Relaxed structures from a DFT study of the reaction O-H* + Hf(NMe2)4 → O-Hf(NMe2)3* + HNMe2 (first ligand exchange) on hydroxylated bixbyite In2O3(111), with 3.4 bridging OH per nm²

They can include metastable forms and reference structures, such as a clean host or a free molecule. Learned potentials proposed many of the starting structures, and made any amorphous part.

A slab (C6H29HfIn48N3O78), relaxed in r2SCAN+rVV10 with the first 49 atoms held:
165
Lattice="14.3236 0 0 -7.1618 12.4046 0 0 0 30" pbc="T T F"
H 4.276 0.312 6.001
H 11.913 3.546 6
H 5.291 8.563 6
H 0.086 6.326 6.257
H -1.729 9.163 6.256
H 1.632 9.319 6.257
O 4.125 0.157 6.938
O 12.12 3.493 6.937
O 5.232 8.755 6.94
O -0.043 6.332 7.211
O 1.694 9.202 7.21
O -1.659 9.272 7.21
O 3.449 5.996 7.622
O -3.696 6.416 7.621
O 0.241 12.394 7.621
O 8.838 3.029 7.812
O 5.363 3.233 7.812
O 7.277 6.14 7.812
O 10.528 0.13 7.859
O 2.008 3.218 7.858
O 8.942 9.052 7.859
In -1.904 5.331 8.169
In 3.492 8.091 8.17
In -1.595 11.385 8.169
In 3.666 1.933 8.328
In 7.031 1.986 8.265
In 10.812 2.209 8.328
In 9.084 5.096 8.264
In 5.364 5.319 8.264
In 7 8.26 8.328
In -0.003 8.269 8.389
In 1.7 5.216 8.525
In -3.497 8.32 8.525
In 1.79 11.269 8.525
In 0.347 2.245 8.673
In -5.394 10.978 8.673
In 5.04 11.583 8.672
O 1.87 0.644 8.817
O 12.826 1.298 8.816
O 6.782 10.46 8.818
O -0.257 4.351 9.133
O 3.517 10.007 9.134
O -3.268 10.448 9.133
O 5.279 0.783 9.196
O 11.002 4.181 9.196
O 5.198 7.437 9.195
O -1.653 7.294 9.305
O 1.667 7.327 9.305
O -0.021 10.185 9.306
O 7.332 2.233 10.335
O 5.457 4.938 10.326
O 8.727 5.19 10.34
O 10.546 1.839 10.542
O 3.471 2.349 10.526
O 7.451 8.204 10.521
O 1.938 4.892 10.686
O -3.905 8.274 10.69
O 1.961 11.642 10.708
O 0.305 2.037 10.836
O -5.553 11.144 10.829
O 5.247 11.645 10.852
In 12.554 1.36 11.129
In 2.043 0.869 11.177
In 5.385 1.311 11.181
In 10.502 4.04 11.206
In 5.567 7.089 11.217
In 6.889 10.182 11.171
In 0.005 4.152 11.305
In -3.587 10.335 11.303
In 3.561 10.298 11.339
In 7.164 4.12 11.364
In 3.813 4.231 11.449
In 8.779 1.179 11.519
In 1.786 6.94 11.462
In 8.903 6.98 11.462
In -2.059 7.389 11.451
In 0.284 10.472 11.456
O -0.284 6.266 11.776
O 1.847 9.013 11.833
O -1.595 9.536 11.759
O -1.924 3.416 11.926
O 5.203 9.054 11.973
O -3.271 12.392 11.956
O 6.857 0.069 12.066
O 10.847 5.921 12.131
O 3.762 6.414 12.109
O 5.607 3.033 12.385
O 8.896 3.263 12.392
O 6.991 6.015 12.378
O 12.707 1.017 13.233
O 1.613 0.964 13.325
O 7.303 10.433 13.259
O 0.281 3.967 13.481
O 3.321 4.067 13.453
O 9.035 7.447 13.468
O -3.872 10.17 13.464
O 3.482 10.636 13.485
O 9.095 0.751 13.628
O -1.855 7.626 13.796
In -0.345 6.034 13.946
O 1.494 6.973 13.856
In -1.786 9.694 13.917
O 0.341 10.318 13.85
In -1.666 3.065 14.094
In 2.077 9.077 14.092
In -3.755 12.332 14.108
In 7.116 0.103 14.171
In 5.403 9.496 14.183
In 7.129 12.337 14.249
In 11.044 0.131 14.344
In 3.527 6.06 14.305
In 10.659 6.33 14.324
In 5.19 3.184 14.441
In 1.878 2.928 14.467
In 8.976 2.93 14.464
In 7.282 6.285 14.451
In 8.765 9.271 14.452
O 3.875 8.111 14.696
O -1.996 5.058 14.784
O -1.867 11.622 14.769
O 7.018 2.131 14.908
O 8.957 5.02 14.899
O 5.475 5.223 14.912
O 10.913 2.255 15.032
O 3.665 1.833 15.054
O 6.952 8.28 15.066
O 5.507 11.413 15.221
O 0.017 1.968 15.392
O -5.433 11.382 15.404
O 2.219 4.758 15.729
O -4.063 8.113 15.708
H -0.297 8.151 16.048
H -0.138 1.965 16.343
H -0.493 9.88 16.321
O 9.978 0 16.368
H -5.406 11.49 16.36
H 10.195 0.942 16.484
N 1.519 9.208 16.484
H 2.543 4.624 16.625
H -4.314 7.906 16.614
C 0.071 8.994 16.648
H 1.954 7.143 16.7
H 3.309 8.224 17.017
C 2.236 8.104 17.148
H 5.08 0.283 17.157
Hf 1.587 11.166 17.311
H 7.019 1.856 17.405
H -1.843 10.973 17.481
H -0.196 8.778 17.694
N -0.114 12.159 17.696
C -1.55 11.973 17.796
H 4.135 10.421 17.978
C 7.408 1.114 18.112
H 8.497 1.241 18.162
H 1.988 8.07 18.218
H -1.875 12.122 18.835
C 3.813 10.529 19.023
H 7.02 1.325 19.117
N 2.413 10.92 19.11
H 3.999 9.57 19.523
H 4.467 11.287 19.474
C 1.983 11.191 20.462
H 0.936 11.498 20.47
H 2.581 11.989 20.923
H 2.082 10.3 21.097

A slab (C6H29HfIn48N3O78), relaxed in r2SCAN+rVV10 with the first 49 atoms held:
165
Lattice="14.3236 0 0 -7.1618 12.4046 0 0 0 30" pbc="T T F"
H 4.276 0.312 6.001
H 11.913 3.546 6
H 5.291 8.563 6
H 0.086 6.326 6.257
H -1.729 9.163 6.256
H 1.632 9.319 6.257
O 4.125 0.157 6.938
O 12.12 3.493 6.937
O 5.232 8.755 6.94
O -0.043 6.332 7.211
O 1.694 9.202 7.21
O -1.659 9.272 7.21
O 3.449 5.996 7.622
O -3.697 6.417 7.621
O 0.241 12.394 7.621
O 8.838 3.029 7.812
O 5.363 3.233 7.812
O 7.277 6.14 7.812
O 10.528 0.131 7.859
O 2.008 3.218 7.858
O 8.942 9.053 7.859
In -1.904 5.331 8.169
In 3.492 8.091 8.17
In -1.595 11.385 8.169
In 3.666 1.933 8.328
In 7.031 1.986 8.265
In 10.812 2.209 8.328
In 9.084 5.096 8.264
In 5.364 5.319 8.264
In 7 8.26 8.328
In -0.003 8.269 8.389
In 1.7 5.216 8.525
In -3.497 8.32 8.525
In 1.79 11.269 8.525
In 0.347 2.245 8.673
In -5.394 10.978 8.673
In 5.04 11.583 8.672
O 1.87 0.644 8.817
O 12.826 1.298 8.816
O 6.782 10.46 8.818
O -0.257 4.351 9.133
O 3.517 10.007 9.134
O -3.268 10.448 9.133
O 5.279 0.783 9.196
O 11.002 4.181 9.196
O 5.197 7.437 9.195
O -1.653 7.294 9.305
O 1.667 7.327 9.305
O -0.021 10.185 9.306
O 7.321 2.242 10.327
O 5.449 4.941 10.325
O 8.73 5.188 10.335
O 3.46 2.351 10.529
O 7.456 8.209 10.523
O 10.551 1.83 10.552
O 1.944 4.903 10.69
O -3.901 8.272 10.685
O 1.953 11.646 10.705
O 0.304 2.037 10.841
O -5.558 11.14 10.838
O 5.251 11.646 10.85
In 12.563 1.348 11.143
In 2.035 0.868 11.194
In 5.369 1.317 11.182
In 10.506 4.028 11.209
In 5.576 7.075 11.206
In 6.889 10.188 11.161
In 0.01 4.16 11.307
In -3.584 10.335 11.303
In 3.556 10.311 11.332
In 7.16 4.119 11.356
In 8.917 6.974 11.449
In 8.757 1.184 11.503
In 3.811 4.232 11.46
In 1.798 6.954 11.471
In -2.05 7.39 11.455
In 0.271 10.469 11.46
O -0.27 6.269 11.792
O 1.87 9.027 11.833
O -1.614 9.534 11.761
O -1.912 3.389 11.927
O 5.203 9.045 11.94
O 6.838 0.075 12.05
O -3.283 12.395 11.961
O 10.873 5.903 12.123
O 3.775 6.428 12.128
O 5.594 3.045 12.381
O 8.883 3.266 12.378
O 7.008 6.014 12.362
O 1.587 0.946 13.344
O 12.719 0.958 13.277
O 7.238 10.464 13.289
O 9.082 7.445 13.444
O 0.285 3.967 13.488
O 3.311 4.083 13.462
O -3.888 10.186 13.467
O 3.54 10.665 13.479
O 9.045 0.755 13.605
O -1.842 7.632 13.799
O 0.309 10.316 13.77
O 1.52 7.015 13.854
In -1.793 9.694 13.941
In -0.31 6.062 13.973
In -1.652 3.093 14.085
In 2.071 9.139 14.106
In 5.437 9.416 14.098
In -3.764 12.335 14.117
In 7.091 0.087 14.164
In 10.973 0.213 14.299
In 3.526 6.077 14.317
In -3.639 6.327 14.323
In 7.103 12.322 14.32
In 5.181 3.185 14.448
In 7.308 6.246 14.429
In 8.781 9.256 14.44
In 1.876 2.925 14.467
In 8.941 2.937 14.455
O -1.961 5.081 14.798
O 3.885 8.149 14.768
O -1.882 11.622 14.79
O 7 2.126 14.886
O 10.907 2.327 14.913
O 8.973 5.02 14.89
O 5.476 5.23 14.895
O 3.648 1.839 15.037
O 6.981 8.237 14.97
O -0.005 1.927 15.416
O 5.392 11.282 15.394
O -5.488 11.37 15.419
O 2.194 4.78 15.705
O -4.07 8.113 15.688
O 3.089 12.319 16.322
H -0.156 1.966 16.367
N 1.999 9.58 16.395
H -5.433 11.436 16.379
H 0.958 11.423 16.445
H -0.089 9.983 16.49
H 2.383 4.721 16.646
H -4.202 7.98 16.631
H 10.412 0.785 16.701
H 2.575 7.564 16.684
H 0.835 7.84 16.794
C 0.864 10.407 16.829
Hf 3.991 10.471 16.85
C 1.821 8.263 17.036
H 6.156 7.238 17.172
H 7.566 9.218 17.201
H 4.427 7.388 17.453
N 5.48 9.208 17.453
H 6.843 10.794 17.606
C 5.398 7.793 17.739
C 6.786 9.718 17.797
H 0.828 10.476 17.924
H 1.882 8.344 18.13
H 9.343 0.133 18.427
H 5.553 7.585 18.81
N 3.667 11.07 18.795
H 7.023 9.552 18.86
C 2.806 12.161 19.233
H 10.553 0.594 19.643
H 4.93 9.663 19.723
C 4.314 10.521 19.977
H 2.138 11.825 20.038
H 4.948 11.27 20.476
H 3.567 10.202 20.718
